Relaxed structures from a DFT study of interstitial Fe in HfO2 (P21/c)

They can include metastable forms, forms that only their symmetry keeps from distorting, and reference structures, such as a clean host or a free molecule. Many lattices were held, and may come from another functional. Learned potentials proposed many of the starting structures, and made any amorphous part.

A supercell with the defect (1 Fe, 48 Hf and 96 O atoms, charge +2, net moment 4 μB), relaxed in HSE06:
145
Lattice="-4.2489 10.3633 -5.2169 4.2489 10.3633 5.2169 11.0918 -5.1816 -5.2374" pbc="T T T"
Hf 7.513 5.426 -8.768
O 6.071 6.567 -7.884
O 6.62 3.867 -7.699
O 6.653 9.043 -7.725
O 8.474 0.878 -7.046
O 3.331 6.002 -7.01
O 8.435 6.052 -7.02
O 8.479 11.239 -7.036
Hf 5.031 4.956 -6.694
Hf 5.082 10.159 -6.749
Hf 7.308 2.383 -6.314
Hf 2.223 7.532 -6.31
Hf 7.284 7.593 -6.268
O 9.032 3.474 -6.071
O -1.174 8.651 -6.062
O 9.026 -1.716 -6.043
O 3.892 3.437 -6.014
O 3.931 8.619 -6.047
O 9.018 8.642 -6.033
O 5.749 1.262 -5.354
O 10.846 6.441 -5.358
O 0.573 11.581 -5.351
O 10.858 11.63 -5.352
O 10.829 -3.906 -5.304
O 10.852 1.262 -5.349
O 0.622 6.435 -5.329
O 5.726 6.429 -5.307
O 5.739 11.621 -5.339
O 1.127 9.089 -5.157
Fe -1.693 10.363 -5.221
O 6.207 3.921 -5.106
O 6.212 9.11 -5.105
O 8.065 1.745 -4.446
O 2.93 6.898 -4.417
O 8.035 6.92 -4.405
O -2.21 12.076 -4.379
O 2.909 12.088 -4.425
O 8.039 12.1 -4.42
Hf 9.733 -2.35 -4.151
Hf 9.784 2.823 -4.16
Hf 9.744 13.159 -4.156
Hf 4.648 2.799 -4.147
Hf -0.403 7.897 -4.133
Hf 4.65 7.981 -4.13
Hf 9.765 7.994 -4.148
Hf -0.447 13.208 -4.12
Hf 4.653 13.162 -4.142
Hf 6.925 0.226 -3.767
Hf 11.978 0.227 -3.698
Hf 1.78 5.378 -3.696
Hf 6.874 5.395 -3.694
Hf 11.995 5.401 -3.712
Hf 1.764 10.569 -3.701
Hf 6.87 10.579 -3.694
Hf 11.985 10.579 -3.717
Hf 6.875 15.749 -3.712
O 8.626 -0.82 -3.451
O -1.651 9.527 -3.472
O 3.483 4.304 -3.415
O 8.601 4.318 -3.438
O 3.467 9.488 -3.422
O 8.598 9.513 -3.436
O 3.478 14.669 -3.424
O 8.615 14.698 -3.425
O 5.336 1.314 -2.763
O 10.417 1.353 -2.732
O 0.202 6.5 -2.72
O 5.299 6.509 -2.713
O 10.428 6.519 -2.741
O 0.175 11.698 -2.74
O 5.29 11.69 -2.724
O 10.427 11.716 -2.744
O 5.304 16.866 -2.736
O 5.885 -1.386 -2.577
O 5.779 3.83 -2.499
O 0.662 3.863 -2.503
O 10.915 3.854 -2.521
O 0.638 9.015 -2.525
O 5.777 9.026 -2.503
O 10.907 9.036 -2.531
O 0.669 14.213 -2.506
O 5.789 14.193 -2.512
O 2.516 0.837 -1.752
O 7.59 0.847 -1.819
O 2.498 6.039 -1.805
O 7.608 6.032 -1.807
O 12.739 6.057 -1.822
O 2.48 11.218 -1.815
O 7.604 11.227 -1.807
O 2.51 16.417 -1.815
Hf 4.443 -0.244 -1.693
Hf 9.335 4.965 -1.551
Hf 9.332 10.15 -1.55
Hf -0.915 4.986 -1.528
Hf 4.22 4.966 -1.527
Hf 4.21 10.144 -1.532
Hf -0.892 10.171 -1.519
Hf -0.905 15.326 -1.522
Hf 4.227 15.318 -1.546
Hf 6.461 2.386 -1.088
Hf 11.553 2.383 -1.102
Hf 1.267 2.466 -1.091
Hf 1.336 7.555 -1.079
Hf 6.44 7.551 -1.096
Hf 11.555 7.563 -1.114
Hf 1.329 12.742 -1.089
Hf 6.422 12.722 -1.084
Hf 1.311 17.882 -1.104
O 3.027 3.447 -0.8
O 8.166 3.445 -0.823
O 13.297 3.457 -0.819
O 3.049 8.635 -0.805
O 8.17 8.624 -0.84
O 3.05 13.816 -0.815
O 4.874 6.431 -0.108
O 9.993 6.434 -0.139
O 4.866 11.605 -0.104
O 0.244 3.929 0.106
O 5.347 3.915 0.107
O 10.467 3.925 0.095
O 0.248 9.121 0.097
O 5.36 9.104 0.115
O 10.48 9.115 0.062
O 0.24 14.296 0.102
O 5.353 14.283 0.105
O 0.292 19.51 0.126
O 2.063 6.91 0.808
O 7.187 6.903 0.79
O 12.274 6.926 0.802
O 2.065 12.092 0.799
O 7.173 12.071 0.827
O 2.086 17.279 0.793
Hf 8.921 7.952 1.023
Hf 3.784 7.984 1.082
Hf 3.777 13.172 1.072
Hf 6.019 5.401 1.515
Hf 6.006 10.555 1.512
O 2.603 4.309 1.808
O 2.634 9.508 1.808
O 7.77 9.493 1.774
O 2.615 14.687 1.798
O 4.444 6.514 2.499
O 4.476 11.712 2.519
O 4.939 9.029 2.732
Hf 3.35 10.158 3.694

A supercell with the defect (1 Fe, 48 Hf and 96 O atoms, charge +2, net moment 2 μB), relaxed in HSE06:
145
Lattice="-4.2489 10.3633 -5.2169 4.2489 10.3633 5.2169 11.0918 -5.1816 -5.2374" pbc="T T T"
Hf 7.747 5.399 -8.929
O 6.183 6.519 -7.964
O 6.662 3.852 -7.741
O 6.656 9.036 -7.746
O 8.482 0.871 -7.047
O 3.366 6.041 -7.032
O 8.49 6.059 -7.043
O 8.477 11.24 -7.05
Hf 5.092 4.969 -6.77
Hf 5.084 10.15 -6.767
Hf 7.297 2.376 -6.323
Hf 2.193 7.55 -6.312
Hf 7.306 7.564 -6.33
O 9.013 -1.72 -6.027
O 3.923 3.46 -6.03
O 9.028 3.453 -6.039
O -1.206 8.639 -6.019
O 3.915 8.636 -6.046
O 9.026 8.649 -6.039
O 10.849 -3.925 -5.366
O 10.853 1.253 -5.354
O 5.744 6.437 -5.359
O 5.751 11.625 -5.356
O 10.854 11.618 -5.353
O 5.734 1.256 -5.34
O 0.627 6.437 -5.326
O 10.824 6.455 -5.299
O 0.618 11.606 -5.319
O 6.23 9.116 -5.153
O 6.223 3.926 -5.12
O 1.108 9.107 -5.094
O 8.069 12.106 -4.453
O 8.033 1.721 -4.43
O 2.944 6.902 -4.433
O 8.026 6.922 -4.418
O -2.178 12.087 -4.42
O 2.922 12.067 -4.376
Hf 9.73 2.791 -4.152
Hf 4.675 7.961 -4.188
Hf 9.784 13.187 -4.166
Hf 9.763 -2.369 -4.149
Hf 4.659 2.806 -4.138
Hf -0.468 7.983 -4.137
Hf 9.735 8.008 -4.149
Hf -0.465 13.171 -4.143
Hf 4.648 13.164 -4.144
Hf 6.923 10.589 -3.764
Hf 6.864 0.213 -3.691
Hf 11.987 0.215 -3.715
Hf 1.773 5.412 -3.698
Hf 6.873 5.389 -3.71
Hf 1.759 10.543 -3.696
Hf 11.979 10.583 -3.701
Hf 6.873 15.758 -3.694
Hf 11.763 5.406 -3.575
O 8.591 -0.859 -3.428
O 3.476 4.311 -3.413
O 8.605 4.326 -3.419
O -1.619 9.503 -3.404
O 3.515 9.484 -3.421
O 8.622 9.538 -3.448
O 3.48 14.669 -3.41
O 8.597 14.675 -3.437
O 5.34 11.679 -2.767
O 5.293 1.328 -2.721
O 10.428 1.35 -2.746
O 0.19 6.511 -2.718
O 5.306 6.507 -2.737
O 10.325 6.56 -2.673
O 0.243 11.702 -2.691
O 10.421 11.713 -2.739
O 5.301 16.873 -2.714
O 5.879 8.984 -2.572
O 5.772 -1.338 -2.498
O 5.786 3.832 -2.504
O 0.674 3.851 -2.507
O 10.864 3.865 -2.479
O 0.685 9.027 -2.475
O 10.9 9.039 -2.506
O 0.663 14.218 -2.5
O 5.778 14.196 -2.497
O 2.484 0.86 -1.819
O 7.607 0.87 -1.808
O 7.583 6.007 -1.796
O 2.519 6.088 -1.818
O 12.689 6.06 -1.824
O 7.6 11.219 -1.826
O 2.497 16.407 -1.808
Hf 4.442 10.139 -1.67
O 2.549 11.191 -1.709
Hf 4.21 -0.218 -1.531
Hf -0.908 4.951 -1.526
Hf 4.227 4.962 -1.543
Hf 9.282 4.956 -1.48
Hf -0.906 10.149 -1.516
Hf 9.332 10.157 -1.534
Hf -0.91 15.342 -1.531
Hf 4.218 15.33 -1.529
Hf 1.333 2.38 -1.087
Hf 6.421 2.358 -1.078
Hf 11.557 2.381 -1.1
Hf 1.286 7.519 -1.092
Hf 6.471 7.537 -1.095
Hf 11.53 7.584 -1.056
Hf 1.272 12.804 -1.085
Hf 6.475 12.754 -1.092
Hf 1.329 17.919 -1.081
O 13.283 3.477 -0.87
O 8.137 3.44 -0.789
O 3.047 3.463 -0.808
O 8.179 8.623 -0.827
O 3.03 8.723 -0.8
O 3.026 13.811 -0.796
O 4.864 6.45 -0.116
O 9.975 6.429 -0.092
O 4.875 11.608 -0.145
Fe 2.556 10.363 -0.004
O 0.238 3.927 0.103
O 5.35 3.927 0.108
O 10.455 3.921 0.113
O 0.237 9.118 0.137
O 5.382 9.091 0.055
O 10.46 9.107 0.114
O 0.251 14.277 0.111
O 5.351 14.292 0.109
O 0.245 19.483 0.094
O 2.087 6.915 0.788
O 7.18 6.896 0.797
O 12.289 6.909 0.8
O 2.083 12.003 0.793
O 7.177 12.091 0.794
O 2.067 17.263 0.8
Hf 3.841 7.922 1.079
Hf 8.899 7.981 1.086
Hf 3.827 13.207 1.085
Hf 6.024 5.385 1.524
Hf 6.019 10.577 1.509
O 2.565 9.536 1.702
O 2.616 4.319 1.8
O 7.714 9.486 1.797
O 2.593 14.637 1.81
O 4.45 6.508 2.492
O 4.429 11.7 2.47
O 4.871 9.025 2.684
Hf 3.354 10.184 3.69
